Relaxed structures from a DFT study of an N vacancy near the interface of SiO2 on Si3N4

They can include metastable forms and reference structures, such as a clean host or a free molecule. Learned potentials proposed many of the starting structures, and made any amorphous part.

A periodic cell (H11N80O75Si97, charge -1), relaxed in r2SCAN:
263
Lattice="11.3 0 0 0 11.3 0 0.0291 0.0511 25.4063" pbc="T T T"
O 6.326 10.135 0.12
Si 6.896 8.614 0.225
N 1.823 6.463 0.335
Si 3.241 9.723 0.293
O 10.533 10.579 0.301
O 9.021 5.898 0.355
N 10.746 7.855 0.41
Si 9.66 2.245 0.667
O 5.02 5.915 0.781
N 4.213 8.358 0.801
O 11.116 2.938 0.905
N 1.7 9.262 0.859
Si 1.186 2.008 1.036
Si 6.152 4.792 1.075
N 3.805 11.141 1.071
N 8.337 3.095 1.276
Si 3.505 3.826 1.318
Si 5.538 10.908 1.268
Si 10.037 6.61 1.396
N 6.297 1.036 1.601
O 2.586 2.532 1.657
N 5.116 3.507 1.715
N 9.289 0.859 1.8
N 6.656 7.958 1.81
Si 10.65 11.121 1.866
N 11.232 5.502 1.988
Si 1.555 6.13 1.96
Si 7.807 1.593 2.061
N 0.707 0.876 2.194
N 2.748 4.961 2.328
N 7.142 5.277 2.415
Si 5.059 8.409 2.364
Si 1.334 9.187 2.563
Si 5.55 2.152 2.716
Si 8.072 3.89 2.791
N 11.01 9.765 2.835
N 5.236 10.051 2.784
Si 7.424 6.921 2.938
N 9.18 7.112 2.876
H 10.296 9.049 2.934
Si 3.786 11.018 2.876
N 1.506 7.541 3.068
N 7.109 2.543 3.397
Si 11.012 4.615 3.449
H 3.639 6.893 3.458
N 2.411 10.181 3.495
N 4.339 1.265 3.624
N 0.913 3.426 3.725
N 9.526 3.836 3.725
N 4.432 7.477 3.671
Si 0.741 1.695 3.813
Si 2.416 4.247 3.849
H 9.767 1.901 4.075
N 10.492 1.288 4.416
Si 9.695 6.726 4.515
N 11.196 5.998 4.628
N 6.847 7.367 4.558
N 2.446 5.671 4.728
Si 1.379 6.926 4.735
N 1.991 1.142 4.88
N 3.463 3.529 4.989
Si 3.552 1.867 5.103
N 8.482 5.554 5.077
Si 1.919 10.715 5.088
H 7.427 2.465 5.214
Si 5.264 7.201 5.153
Si 9.056 4.021 5.452
N 0.348 10.43 5.651
Si 10.304 0.334 5.763
N 9.293 7.786 5.813
Si 7.818 6.832 5.894
N 8.077 2.725 5.965
Si 3.325 4.994 5.974
N 4.883 5.668 6.031
N 1.899 7.705 6.218
N 3.095 10.145 6.224
N 8.938 10.706 6.232
H 10.876 4.994 6.385
H 5.559 10.688 6.411
N 5.106 8.279 6.53
N 4.189 1.547 6.68
N 10.192 4.295 6.655
Si 3.403 8.529 6.813
Si 9.323 9.104 6.851
Si 4.287 11.143 6.963
N 10.758 0.886 7.291
N 2.295 5.186 7.378
N 7.046 6.524 7.362
Si 0.382 10.669 7.362
Si 5.794 5.282 7.464
Si 7.474 2.5 7.559
N 6.066 3.551 7.661
N 7.736 9.163 7.687
Si 7.994 10.904 7.713
Si 1.877 6.822 7.771
Si 6.396 8.108 7.818
N 6.807 0.879 7.9
N 10.777 9.311 7.91
N 1.646 0.242 8.14
Si 4.674 2.562 8.102
N 0.597 3.183 8.301
Si 10.261 3.807 8.259
Si 0.538 1.518 8.42
N 3.221 7.719 8.351
N 8.93 2.725 8.525
Si 1.973 4.096 8.658
N 4.208 10.852 8.679
N 3.265 3.094 8.888
N 4.902 5.56 8.883
N 0.596 6.993 8.931
Si 5.652 0.375 9.214
N 8.9 11.161 9.152
Si 0.228 8.645 9.284
N 5.788 8.063 9.412
Si 2.593 10.988 9.446
Si 4.35 7.062 9.539
Si 9.393 1.46 9.603
N 10.232 4.895 9.576
H 5.261 4.974 9.631
N 5.094 1.858 9.716
N 1.644 9.603 9.867
N 11.078 1.288 9.983
H 9.376 4.911 10.111
N 1.739 4.895 10.169
Si 0.261 5.78 10.195
N 6.471 10.621 10.217
Si 3.56 2.319 10.44
Si 8.03 11.128 10.62
N 2.404 1.008 10.685
Si 5.912 9.108 10.782
N 10.847 8.742 10.857
N 8.399 1.51 10.977
H 8.741 7.128 11.021
N 3.895 6.589 11.14
O 4.323 9.062 11.169
Si 0.606 0.869 11.403
Si 2.969 5.127 11.381
Si 1.119 9.25 11.466
N 3.66 3.517 11.71
Si 9.947 7.583 11.743
N 11.128 6.29 11.809
N 8.444 10.637 12.211
N 1.971 8.049 12.344
N 0.925 10.706 12.313
Si 3.788 8.026 12.424
Si 8.932 1.046 12.512
N 10.629 1.514 12.626
O 2.184 5.424 12.787
Si 1.134 6.647 12.9
Si 7.043 9.834 12.876
O 5.562 4.746 12.984
N 5.728 10.962 13.114
Si 4.477 3.547 13.268
N 9.602 8.216 13.292
H 10.029 9.13 13.403
O 5.322 2.238 13.64
O 7.874 1.503 13.664
O 7.508 6.728 13.715
Si 4.256 10.121 13.692
N 4.773 7.185 13.793
Si 6.028 6.007 13.886
Si 1.53 10.75 13.915
O 3.067 11.264 13.878
Si 6.323 1.039 13.972
O 1.141 2.933 14.116
Si 11.253 1.838 14.159
Si 8.361 7.953 14.435
O 0.762 6.844 14.484
O 3.513 3.755 14.613
N 7.368 9.351 14.557
O 0.597 0.464 14.738
O 1.371 9.37 14.704
O 10.159 2.282 15.246
O 6.3 5.253 15.313
Si 4.488 7.92 15.344
N 4.702 9.605 15.31
Si 2.16 3.233 15.358
Si 1.463 7.952 15.448
O 6.337 0.489 15.515
Si 6.259 10.154 15.722
O 2.981 7.522 15.778
O 9.007 7.751 15.915
O 2.374 1.829 16.194
O 1.379 4.273 16.393
O 5.546 7.377 16.48
Si 6.319 5.975 16.745
Si 10.176 2.01 16.836
O 10.441 5.803 16.807
O 0.791 8.171 16.904
O 8.717 1.456 17.2
Si 9.248 6.816 17.212
Si 1.663 0.881 17.342
O 0.059 1.032 17.318
O 6.402 9.956 17.348
Si 0.115 4.648 17.379
O 7.787 6.125 17.426
O 1.921 10.556 17.429
O 10.429 3.393 17.608
O 5.459 5.033 17.696
Si 1.204 9.232 18.07
O 4.731 2.713 18.355
Si 7.981 1.76 18.595
O 7.318 3.238 18.603
O 9.656 7.546 18.622
O 4.401 0.081 18.735
O 2.294 1.524 18.697
Si 5.823 3.857 18.714
O 11.097 9.719 18.723
Si 5.892 10.74 18.672
O 6.812 0.73 18.873
O 0.579 5.091 18.856
Si 3.857 1.572 19.098
O 2.098 8.406 19.181
Si 9.985 8.859 19.526
O 9.088 1.48 19.734
O 8.579 9.602 19.795
O 6.046 9.824 20.012
O 5.748 4.599 20.147
O 3.856 6.553 20.17
Si 2.521 7.457 20.445
Si 0.748 4.953 20.455
O 3.933 2.067 20.641
O 1.849 3.784 20.672
O 1.336 6.417 20.893
Si 7.402 9.835 20.899
Si 4.851 5.596 21.046
O 10.632 8.734 21.029
Si 9.003 0.976 21.266
O 10.674 4.53 21.271
Si 3.145 3.217 21.459
O 10.286 0.059 21.616
O 7.71 11.307 21.558
O 2.909 8.424 21.702
O 3.993 4.526 21.923
O 5.806 6.516 21.955
O 7.323 8.682 22.034
O 8.98 2.397 22.052
Si 10.874 9.94 22.117
O 1.155 10.241 22.348
Si 10.071 3.54 22.45
O 2.682 2.447 22.78
Si 6.829 7.369 22.865
Si 2.221 9.18 22.944
O 11.314 2.662 22.975
O 8.106 6.445 23.259
O 10.164 9.439 23.477
Si 1.436 2.922 23.657
O 9.377 4.316 23.698
O 1.472 4.604 23.731
O 1.304 8.124 23.774
O 3.699 6.532 23.989
O 3.251 9.807 24.044
Si 8.357 5.34 24.431
N 6.133 7.766 24.381
Si 2.56 5.492 24.566
H 9.557 1.81 24.703
O 1.54 1.862 24.883
O 6.941 4.745 25.007
Si 4.723 7.156 25.123
Si 9.988 9.257 25.068
O 3.378 4.227 25.173
O 8.467 8.877 25.326
Si 1.102 7.98 25.368

A periodic cell (H11N80O75Si97, charge -2, net moment 1 μB), relaxed in r2SCAN:
263
Lattice="11.3 0 0 0 11.3 0 0.0291 0.0511 25.4063" pbc="T T T"
O 6.31 10.114 0.115
Si 6.884 8.596 0.228
N 1.793 6.446 0.331
Si 3.228 9.695 0.304
O 10.524 10.565 0.306
O 9.005 5.897 0.356
N 10.724 7.842 0.41
Si 9.645 2.229 0.678
O 5.015 5.89 0.765
N 4.2 8.328 0.792
O 11.103 2.922 0.896
N 1.689 9.233 0.873
Si 1.172 1.992 1.038
Si 6.146 4.77 1.079
N 3.793 11.111 1.071
N 8.326 3.082 1.289
Si 3.489 3.819 1.331
Si 5.527 10.885 1.27
Si 10.019 6.599 1.413
N 6.288 1.016 1.59
O 2.572 2.519 1.646
N 5.104 3.486 1.704
N 9.275 0.839 1.8
N 6.649 7.928 1.8
Si 10.642 11.103 1.877
N 11.208 5.482 1.991
Si 1.531 6.11 1.963
Si 7.791 1.575 2.068
N 0.693 0.86 2.19
N 2.728 4.96 2.329
N 7.128 5.262 2.422
Si 5.049 8.371 2.357
Si 1.326 9.144 2.586
Si 5.528 2.125 2.713
Si 8.054 3.873 2.81
N 11.001 9.739 2.836
N 5.228 10.01 2.773
N 9.168 7.105 2.888
Si 3.776 10.97 2.876
Si 7.412 6.909 2.958
H 10.28 9.038 2.969
N 1.503 7.495 3.083
N 7.087 2.52 3.398
H 3.667 6.803 3.433
Si 10.996 4.602 3.467
N 2.4 10.146 3.503
N 4.337 1.196 3.594
N 0.899 3.414 3.721
N 9.502 3.837 3.747
N 4.418 7.44 3.652
Si 0.724 1.686 3.814
Si 2.421 4.237 3.858
H 9.759 1.916 4.117
N 10.473 1.266 4.413
Si 9.684 6.722 4.539
N 11.18 5.976 4.633
N 6.832 7.396 4.558
N 3.548 3.474 4.833
N 2.457 5.59 4.824
Si 1.399 6.853 4.76
N 1.976 1.121 4.856
Si 3.549 1.832 5.047
N 8.446 5.57 5.09
Si 5.241 7.184 5.148
Si 1.899 10.701 5.094
H 7.449 2.431 5.22
Si 9.028 4.037 5.475
N 0.328 10.422 5.661
Si 10.284 0.323 5.775
N 9.287 7.792 5.834
Si 7.793 6.866 5.911
N 8.102 2.697 5.962
N 4.911 5.656 5.975
Si 3.403 4.806 6.072
N 1.837 7.713 6.203
N 3.069 10.144 6.234
N 8.924 10.694 6.26
H 10.823 5.043 6.44
H 5.542 10.677 6.38
N 5.054 8.272 6.519
N 4.168 1.544 6.627
N 10.133 4.348 6.699
Si 3.352 8.516 6.795
Si 9.301 9.101 6.89
Si 4.283 11.155 6.947
N 10.744 0.877 7.297
N 2.2 5.19 7.401
Si 5.807 5.272 7.404
N 7.018 6.574 7.383
Si 0.373 10.666 7.372
Si 7.469 2.492 7.558
N 6.123 3.572 7.638
Si 1.8 6.807 7.748
N 7.696 9.17 7.716
Si 7.973 10.906 7.743
Si 6.319 8.148 7.844
N 6.806 0.88 7.879
Si 4.559 2.741 7.947
N 10.768 9.318 7.949
N 1.63 0.239 8.158
N 0.529 3.18 8.316
Si 10.216 3.816 8.291
N 3.149 7.695 8.321
Si 0.517 1.515 8.426
N 8.92 2.71 8.532
Si 1.896 4.101 8.667
N 4.214 10.9 8.661
N 4.912 5.551 8.824
N 3.172 3.091 8.909
N 0.563 7.001 8.969
Si 5.649 0.461 9.202
N 8.871 11.163 9.189
Si 0.243 8.657 9.318
Si 4.297 7.016 9.443
N 5.592 8.168 9.419
Si 2.624 11 9.442
Si 9.386 1.457 9.616
N 5.084 1.957 9.636
N 10.187 4.897 9.622
H 5.267 4.976 9.58
N 1.702 9.592 9.874
N 11.073 1.264 9.991
H 9.289 5.022 10.066
N 1.652 4.846 10.212
Si 0.22 5.787 10.226
N 6.417 10.688 10.252
Si 3.575 2.322 10.405
N 2.415 1.013 10.689
Si 7.986 11.16 10.653
Si 5.537 9.246 10.819
N 10.91 8.769 10.91
N 8.401 1.558 10.996
N 3.854 6.484 11.035
H 8.787 7.163 11.066
Si 0.657 0.876 11.383
Si 2.911 5.047 11.364
Si 1.206 9.258 11.478
N 3.666 3.495 11.726
Si 9.986 7.626 11.788
N 11.163 6.33 11.855
O 6.696 8.802 11.983
N 8.572 10.711 12.229
Si 3.921 7.786 12.266
N 0.968 10.714 12.316
N 2.095 8.067 12.366
Si 9.014 1.116 12.501
N 10.714 1.562 12.618
O 2.21 5.426 12.798
O 5.626 4.771 12.946
Si 1.198 6.681 12.908
Si 7.249 9.961 12.992
N 5.95 11.1 13.12
Si 4.527 3.581 13.252
N 9.632 8.245 13.345
Si 4.445 10.267 13.43
H 10.097 9.139 13.473
O 8.01 1.593 13.714
O 5.415 2.317 13.682
O 3.185 11.294 13.74
N 4.722 7.093 13.791
Si 6.049 6.001 13.913
O 7.516 6.769 13.883
Si 1.643 10.793 13.873
Si 6.456 1.16 14.017
Si 0.043 1.879 14.143
O 1.2 3.005 14.134
O 0.846 6.91 14.496
Si 8.411 8.005 14.511
O 3.577 3.791 14.618
N 7.506 9.462 14.646
O 0.743 0.526 14.714
O 1.52 9.439 14.713
N 4.785 9.606 15.055
O 10.241 2.297 15.238
O 6.261 5.195 15.329
Si 4.525 7.941 15.273
Si 2.226 3.279 15.367
O 6.375 0.562 15.548
Si 1.543 8.02 15.455
Si 6.269 10.214 15.674
O 3.05 7.605 15.851
O 9.091 7.82 15.978
O 2.425 1.869 16.211
O 1.455 4.317 16.417
O 5.628 7.419 16.391
Si 6.346 5.996 16.719
Si 10.224 2.035 16.822
O 10.491 5.817 16.808
O 0.818 8.23 16.889
O 8.749 1.52 17.176
Si 9.297 6.824 17.224
Si 1.691 0.915 17.343
O 0.085 1.031 17.304
O 6.254 9.969 17.302
Si 0.175 4.672 17.384
O 7.831 6.126 17.374
O 1.955 10.591 17.468
O 10.502 3.406 17.606
O 5.489 5.125 17.743
Si 1.219 9.262 18.08
O 4.724 2.774 18.348
Si 7.989 1.785 18.565
O 7.313 3.259 18.599
Si 5.864 10.771 18.649
O 2.29 1.581 18.705
Si 5.828 3.904 18.719
O 9.688 7.521 18.658
O 11.1 9.727 18.728
O 4.393 0.142 18.759
O 6.832 0.73 18.796
O 0.609 5.12 18.869
Si 3.853 1.635 19.103
O 2.096 8.419 19.191
Si 9.996 8.857 19.535
O 9.082 1.488 19.715
O 8.578 9.59 19.78
O 6.046 9.846 19.98
O 5.743 4.602 20.172
O 3.842 6.557 20.181
Si 0.748 4.971 20.469
Si 2.513 7.47 20.458
O 3.946 2.115 20.646
O 1.85 3.805 20.689
O 1.325 6.436 20.915
Si 7.397 9.838 20.877
O 10.631 8.743 21.038
Si 4.842 5.607 21.06
Si 8.998 0.984 21.248
O 10.668 4.538 21.267
Si 3.142 3.239 21.482
O 7.702 11.316 21.526
O 10.276 0.063 21.607
O 2.9 8.437 21.711
O 3.989 4.545 21.948
O 5.802 6.534 21.948
O 8.973 2.406 22.032
O 7.31 8.691 22.017
Si 10.865 9.95 22.129
Si 10.066 3.544 22.448
O 1.145 10.25 22.358
O 2.675 2.444 22.783
Si 6.827 7.378 22.866
O 11.307 2.658 22.96
Si 2.204 9.181 22.959
O 8.1 6.446 23.254
O 10.148 9.447 23.48
Si 1.423 2.913 23.663
O 9.368 4.32 23.69
O 1.46 4.594 23.724
O 1.281 8.125 23.777
O 3.68 6.518 23.987
O 3.236 9.8 24.053
Si 8.347 5.34 24.434
N 6.122 7.756 24.373
Si 2.542 5.48 24.574
H 9.533 1.807 24.708
O 1.52 1.845 24.878
O 6.937 4.731 25.004
Si 4.714 7.135 25.117
Si 9.975 9.248 25.075
O 3.353 4.215 25.18
O 8.45 8.868 25.307
Si 1.081 7.966 25.375

A periodic cell (H11N80O75Si97, charge -1), relaxed in r2SCAN:
263
Lattice="11.3 0 0 0 11.3 0 0.0291 0.0511 25.4063" pbc="T T T"
O 6.304 10.116 0.117
Si 6.881 8.598 0.215
O 8.993 5.883 0.347
N 1.798 6.436 0.317
Si 3.222 9.699 0.287
O 10.515 10.561 0.293
N 10.725 7.833 0.396
Si 9.63 2.221 0.66
O 5.006 5.891 0.765
N 4.192 8.333 0.787
N 1.68 9.237 0.848
O 11.089 2.908 0.894
Si 1.16 1.981 1.026
Si 6.134 4.765 1.062
N 3.781 11.116 1.069
N 8.312 3.071 1.279
Si 3.483 3.797 1.303
Si 5.514 10.883 1.266
Si 10.014 6.59 1.386
N 6.273 1.011 1.601
O 2.562 2.505 1.643
N 5.093 3.482 1.705
N 9.261 0.832 1.792
N 6.638 7.938 1.796
Si 1.525 6.098 1.939
Si 10.624 11.097 1.859
N 11.203 5.471 1.974
Si 7.781 1.569 2.062
N 0.68 0.851 2.188
N 2.719 4.931 2.31
Si 5.038 8.381 2.346
N 7.118 5.252 2.406
Si 1.307 9.16 2.549
Si 5.522 2.127 2.712
Si 8.044 3.866 2.795
N 10.983 9.738 2.824
N 5.208 10.02 2.78
Si 7.401 6.897 2.924
N 9.157 7.089 2.867
H 10.269 9.023 2.925
Si 3.758 10.987 2.871
N 1.472 7.51 3.043
N 7.08 2.519 3.398
Si 10.981 4.586 3.438
H 3.63 6.831 3.409
N 2.381 10.151 3.49
N 4.31 1.236 3.615
N 4.405 7.433 3.636
N 0.881 3.396 3.71
N 9.498 3.807 3.729
Si 0.708 1.666 3.805
Si 2.385 4.215 3.83
H 9.74 1.887 4.077
N 10.457 1.26 4.409
Si 9.665 6.697 4.507
N 6.82 7.343 4.541
N 11.163 5.963 4.615
N 2.416 5.643 4.704
Si 1.343 6.893 4.702
N 1.959 1.114 4.871
N 3.427 3.497 4.975
Si 3.521 1.835 5.092
N 8.448 5.527 5.07
Si 5.232 7.162 5.118
Si 1.881 10.689 5.08
H 7.422 2.424 5.21
Si 9.031 3.999 5.461
N 0.309 10.409 5.646
Si 10.259 0.309 5.759
N 9.267 7.758 5.808
Si 7.787 6.813 5.881
N 8.07 2.681 5.963
Si 3.289 4.964 5.952
N 4.856 5.628 5.992
N 1.839 7.684 6.177
N 3.057 10.122 6.218
N 8.901 10.674 6.241
H 10.812 5.012 6.424
H 5.531 10.64 6.417
N 5.053 8.246 6.482
N 4.168 1.511 6.664
N 10.136 4.305 6.69
Si 3.35 8.495 6.768
Si 9.291 9.072 6.854
Si 4.26 11.11 6.959
N 10.705 0.86 7.29
N 2.246 5.157 7.347
N 7.001 6.506 7.342
Si 5.775 5.239 7.416
Si 0.342 10.65 7.355
Si 7.456 2.458 7.555
N 6.051 3.512 7.63
Si 1.81 6.792 7.727
N 7.692 9.125 7.679
Si 7.955 10.862 7.728
Si 6.33 8.094 7.775
N 6.775 0.839 7.91
N 10.749 9.291 7.919
N 1.609 0.239 8.112
Si 4.66 2.526 8.081
N 0.562 3.162 8.307
Si 10.226 3.788 8.289
N 3.161 7.676 8.293
Si 0.488 1.498 8.412
N 8.902 2.691 8.53
Si 1.95 4.07 8.639
N 4.175 10.837 8.679
N 4.869 5.509 8.822
N 3.25 3.075 8.858
N 0.562 6.972 8.922
Si 5.627 0.334 9.243
N 8.831 11.111 9.186
N 5.651 8.079 9.34
Si 0.22 8.628 9.29
Si 4.296 7.001 9.441
Si 2.56 11.002 9.413
Si 9.345 1.414 9.608
H 5.229 4.942 9.582
N 10.227 4.856 9.623
N 5.077 1.838 9.7
N 1.663 9.592 9.843
N 11.036 1.241 9.971
H 9.351 4.96 10.115
N 1.738 4.873 10.154
Si 0.265 5.763 10.206
N 6.382 10.562 10.289
Si 3.553 2.317 10.418
N 2.38 1.019 10.655
Si 7.965 11.094 10.669
Si 5.715 9.001 10.788
N 10.878 8.739 10.877
N 8.351 1.502 10.978
N 3.901 6.579 11.055
H 8.806 7.069 11.071
Si 2.987 5.117 11.346
Si 0.596 0.869 11.387
Si 1.162 9.255 11.453
N 3.687 3.517 11.683
N 11.208 6.311 11.822
Si 9.992 7.575 11.782
O 6.864 8.675 11.96
N 8.536 10.682 12.249
N 2.091 8.094 12.302
Si 3.974 8.054 12.296
N 0.95 10.713 12.294
Si 8.962 1.089 12.5
N 10.662 1.551 12.604
O 2.257 5.439 12.771
Si 1.245 6.693 12.872
O 5.601 4.766 12.952
Si 7.229 9.886 13.014
N 5.867 10.965 13.117
Si 4.517 3.56 13.239
N 9.639 8.208 13.333
H 10.134 9.082 13.48
O 5.363 2.243 13.595
Si 4.365 10.145 13.61
O 7.931 1.552 13.681
N 4.829 7.209 13.747
O 3.156 11.276 13.774
Si 6.059 6.008 13.897
O 7.567 6.699 13.895
Si 1.614 10.773 13.87
Si 6.383 1.075 13.974
Si 11.3 1.855 14.138
O 1.171 2.966 14.115
O 0.853 6.897 14.45
Si 8.432 7.958 14.518
O 3.557 3.746 14.59
O 0.681 0.489 14.693
O 1.5 9.41 14.695
N 7.481 9.395 14.66
O 10.196 2.264 15.23
N 4.758 9.618 15.242
Si 2.207 3.236 15.347
O 6.199 5.198 15.318
Si 4.551 7.934 15.299
Si 1.552 7.985 15.432
O 6.36 0.527 15.521
Si 6.292 10.188 15.735
O 3.059 7.534 15.781
O 9.128 7.806 15.977
O 2.409 1.823 16.179
O 1.446 4.274 16.399
O 5.632 7.401 16.426
Si 6.345 5.971 16.72
Si 10.205 2.004 16.82
O 10.508 5.796 16.798
O 0.848 8.189 16.874
O 8.737 1.48 17.191
Si 9.311 6.796 17.218
Si 1.688 0.887 17.333
O 0.081 1.012 17.291
O 7.846 6.089 17.334
Si 0.173 4.638 17.374
O 6.375 9.979 17.358
O 1.948 10.564 17.454
O 10.485 3.383 17.59
O 5.503 5.101 17.753
Si 1.221 9.231 18.066
O 4.744 2.749 18.347
Si 7.999 1.776 18.587
O 7.336 3.256 18.607
O 4.406 0.116 18.742
O 2.303 1.56 18.681
Si 5.843 3.881 18.728
O 9.682 7.487 18.659
O 11.095 9.689 18.701
Si 5.891 10.768 18.683
O 6.826 0.749 18.867
O 0.612 5.08 18.859
Si 3.864 1.609 19.09
O 2.099 8.396 19.183
Si 9.996 8.83 19.526
O 9.107 1.478 19.722
O 8.582 9.566 19.785
O 6.048 9.841 20.013
O 5.75 4.577 20.181
O 3.845 6.531 20.17
Si 2.517 7.445 20.445
Si 0.749 4.946 20.46
O 3.942 2.088 20.636
O 1.844 3.776 20.691
O 1.328 6.412 20.902
Si 7.41 9.823 20.89
O 10.645 8.729 21.027
Si 4.841 5.585 21.056
Si 9.012 0.97 21.253
O 10.667 4.523 21.265
Si 3.143 3.214 21.472
O 7.725 11.295 21.543
O 10.296 0.056 21.607
O 2.909 8.413 21.7
O 3.983 4.524 21.944
O 8.971 2.39 22.04
O 5.791 6.52 21.951
O 7.32 8.675 22.029
Si 10.877 9.937 22.114
O 1.156 10.236 22.349
Si 10.063 3.53 22.441
O 2.678 2.424 22.781
Si 6.821 7.363 22.859
Si 2.216 9.166 22.939
O 11.302 2.643 22.96
O 8.092 6.428 23.25
O 10.156 9.431 23.467
Si 1.422 2.896 23.648
O 9.368 4.303 23.692
O 1.458 4.579 23.719
O 1.292 8.109 23.762
O 3.683 6.512 23.979
O 3.243 9.79 24.04
Si 8.339 5.321 24.42
N 6.12 7.751 24.372
Si 2.545 5.469 24.551
H 9.519 1.793 24.694
O 1.516 1.835 24.873
O 6.926 4.718 24.995
Si 4.71 7.134 25.11
Si 9.973 9.241 25.056
O 3.363 4.204 25.158
O 8.449 8.866 25.31
Si 1.082 7.957 25.354
